Relaxed surfaces of BiLaS (P4/nmm)

Miller indices refer to the conventional cell with roughly a = 4.3 Å, c = 8.9 Å. A slab's termination, or an adsorbate's site, needn't be the most stable one. Unless it was free, the lattice is the bulk crystal's, which may come from another functional.

A (111) slab (10 Bi, 10 La and 10 S atoms), relaxed in r2SCAN:
30
Lattice="6.0799 0 0 3.0399 9.6328 0 0 0 28.2575" pbc="T T F"
S 3.04 2.643 8.189
Bi 4.556 8.545 8.174
Bi 7.604 8.545 8.174
La 6.08 2.127 8.255
S 6.08 4.777 8.991
La 3.04 5.317 9.12
La 3.04 1.161 10.751
S 6.08 1.704 11.001
Bi 4.562 7.717 11.127
Bi 7.598 7.717 11.127
S 3.04 3.96 11.681
La 6.08 4.507 11.866
La 6.08 0.291 13.598
S 3.04 0.832 13.754
Bi 4.554 6.755 14.129
Bi 7.606 6.755 14.129
S 6.08 3.045 14.504
La 3.04 3.585 14.659
La 6.08 9.003 16.391
S 3.04 9.549 16.577
Bi 4.562 5.792 17.13
Bi 7.598 5.792 17.13
S 3.04 2.173 17.257
La 6.08 2.716 17.506
La 3.04 8.193 19.137
S 6.08 8.732 19.266
La 3.04 1.75 20.002
S 6.08 1.234 20.068
Bi 4.556 4.964 20.083
Bi 7.604 4.964 20.083

A (101) slab (8 Bi, 8 La and 8 S atoms), relaxed in r2SCAN:
24
Lattice="4.2991 0 0 0 10.1011 0 0 0 30.2489" pbc="T T F"
Bi 3.224 7.329 7.77
S 3.224 1.591 8.215
La 3.224 4.102 9.362
La 1.075 0.276 9.511
Bi 1.075 6.909 9.825
S 1.075 2.83 10.932
S 3.224 9.925 11.754
Bi 3.224 5.997 12.18
La 3.224 2.437 13.046
La 1.075 8.577 13.387
Bi 1.075 5.122 14.06
S 1.075 1.049 14.693
S 3.224 8.175 15.556
Bi 3.224 4.101 16.189
La 3.224 0.647 16.862
La 1.075 6.787 17.203
Bi 1.075 3.227 18.069
S 1.075 9.4 18.495
S 3.224 6.394 19.317
Bi 3.224 2.315 20.424
La 3.224 8.948 20.738
La 1.075 5.121 20.887
S 1.075 7.633 22.034
Bi 1.075 1.895 22.479

A (110) slab (20 Bi, 20 La and 20 S atoms), relaxed in r2SCAN:
60
Lattice="6.0799 0 0 0 18.2811 0 0 0 30.8397" pbc="T T F"
Bi 1.52 0 7.763
Bi 4.56 0 7.763
S 3.04 5.677 9.539
S 0 12.604 9.539
La 3.04 2.85 9.624
S 0 3.389 9.649
S 3.04 14.892 9.649
La 0 15.431 9.624
La 0 6.112 9.738
La 3.04 12.169 9.738
Bi 1.52 9.141 10.601
Bi 4.56 9.141 10.601
Bi 1.52 0 10.807
Bi 4.56 0 10.807
La 3.04 6.304 12.442
La 0 11.977 12.442
La 0 2.795 12.49
S 3.04 3.379 12.481
S 0 5.724 12.494
S 3.04 12.557 12.494
S 0 14.902 12.481
La 3.04 15.486 12.49
Bi 1.52 9.141 13.714
Bi 4.56 9.141 13.714
Bi 1.52 0 13.997
Bi 4.56 0 13.997
La 3.04 2.839 15.429
S 3.04 5.736 15.388
La 0 6.302 15.411
La 3.04 11.979 15.411
S 0 12.545 15.388
La 0 15.443 15.429
S 0 3.404 15.452
S 3.04 14.877 15.452
Bi 1.52 9.141 16.843
Bi 4.56 9.141 16.843
Bi 1.52 0 17.125
Bi 4.56 0 17.125
S 3.04 3.417 18.345
La 3.04 6.346 18.35
La 0 11.935 18.35
S 0 14.864 18.345
La 0 2.837 18.398
S 0 5.762 18.359
S 3.04 12.519 18.359
La 3.04 15.444 18.398
Bi 1.52 9.141 20.032
Bi 4.56 9.141 20.032
Bi 1.52 0 20.239
Bi 4.56 0 20.239
La 3.04 3.028 21.102
La 0 15.253 21.102
S 3.04 5.752 21.191
La 0 6.291 21.216
La 3.04 11.99 21.216
S 0 12.529 21.191
S 0 3.463 21.301
S 3.04 14.818 21.301
Bi 1.52 9.141 23.077
Bi 4.56 9.141 23.077

A (203) slab (12 Bi, 12 La and 12 S atoms), relaxed in r2SCAN:
36
Lattice="4.2991 0 0 0 22.3728 0 0 0 27.5234" pbc="T T F"
S 3.224 0.766 8.231
Bi 3.224 6.536 8.817
Bi 1.075 18.253 9.088
La 1.075 21.746 9.446
La 3.224 3.079 9.783
S 3.224 10.756 9.989
Bi 3.224 16.772 10.526
Bi 1.075 5.741 10.751
La 1.075 9.226 11.052
S 1.075 1.611 11.155
S 3.224 20.844 11.348
La 3.224 12.937 11.621
La 1.075 19.079 12.503
Bi 1.075 15.486 12.811
Bi 3.224 4.344 12.91
S 1.075 11.505 12.934
La 3.224 0.731 13.142
S 3.224 8.417 13.115
La 1.075 6.771 14.381
S 1.075 21.459 14.408
Bi 1.075 3.158 14.614
S 3.224 18.37 14.59
Bi 3.224 14.389 14.713
La 3.224 10.796 15.02
La 1.075 16.938 15.902
S 1.075 9.031 16.176
S 3.224 5.892 16.369
La 3.224 20.649 16.471
Bi 3.224 1.762 16.772
Bi 1.075 13.103 16.997
S 1.075 19.12 17.534
La 1.075 4.424 17.74
La 3.224 8.13 18.077
Bi 3.224 11.622 18.435
Bi 1.075 0.967 18.707
S 1.075 6.737 19.292
